Relaxed point defects in Ta2V2C3 (C2/m)

Each is one defect in a periodic cell, named by the atoms that it adds and removes. Nearby atoms may have rearranged, and its site needn't be the most stable one. Unless it was free, the lattice is the bulk crystal's, which may come from another functional.

One interstitial Co atom (C30CoTa20V20), relaxed in r2SCAN with the lattice free:
71
Lattice="-3.7391 -7.6633 -5.001 3.7459 -7.6889 5.0349 -10.3662 0.0046 0.0449" pbc="T T T"
Ta -10.331 -7.675 -4.284
C -6.612 -7.714 -3.756
C -11.836 -9.194 -3.675
C -11.838 -6.111 -3.676
V -7.891 -9.209 -3.255
V -7.777 -6.169 -3.274
V -2.714 -7.669 -3.23
Co -9.764 -5.682 -2.629
V -6.206 -10.727 -1.782
V -11.378 -12.27 -1.686
V -11.411 -9.218 -1.686
V -6.198 -7.687 -1.748
V -6.194 -4.599 -1.749
V -11.367 -3.092 -1.743
V -11.523 -6.183 -1.581
C -7.498 -12.266 -1.326
C -7.463 -9.195 -1.267
C -2.26 -10.752 -1.238
C -2.321 -7.738 -1.217
C -7.396 -6.141 -1.237
C -2.29 -4.594 -1.249
C -7.451 -3.08 -1.239
Ta -3.763 -12.294 -0.7
Ta -8.987 -10.726 -0.689
Ta -3.782 -9.237 -0.668
Ta -8.963 -7.663 -0.672
Ta -3.799 -6.164 -0.665
Ta -3.768 -3.067 -0.72
Ta -8.946 -13.821 -0.636
Ta -8.921 -4.591 -0.61
Ta -8.944 -1.541 -0.649
C -5.168 -13.811 -0.008
C -5.192 -10.744 0.006
C -0.01 -9.206 0.019
C -5.194 -7.687 0.025
C -5.193 -4.605 -0.001
C -10.358 -3.088 0.044
C -5.187 -1.534 -0.001
C -10.36 -12.279 0.069
C -0.037 -6.156 0.089
Ta -6.661 -12.174 0.584
Ta -1.387 -13.836 0.713
Ta -1.425 -10.753 0.746
Ta -6.619 -9.195 0.709
Ta -6.595 -6.145 0.735
Ta -1.428 -4.608 0.745
Ta -6.591 -3.07 0.745
Ta -1.403 -1.556 0.682
Ta -1.439 -7.71 0.779
C -2.903 -12.279 1.289
C -8.122 -10.734 1.3
C -2.954 -9.235 1.31
C -8.106 -7.679 1.306
C -2.957 -6.156 1.299
C -2.934 -3.069 1.253
C -8.082 -4.607 1.351
V 1.01 -12.293 1.785
V -4.193 -10.778 1.809
V 1.028 -9.216 1.765
V -4.196 -7.694 1.804
V 1.035 -6.162 1.785
V -4.184 -4.604 1.75
V 1.018 -3.083 1.778
V -2.482 -9.228 3.289
V -7.619 -7.693 3.295
V -2.48 -6.156 3.264
C 1.502 -9.233 3.743
C -3.709 -7.694 3.785
C 1.506 -6.165 3.751
Ta -0.018 -7.703 4.296
C -6.611 -7.696 5.071
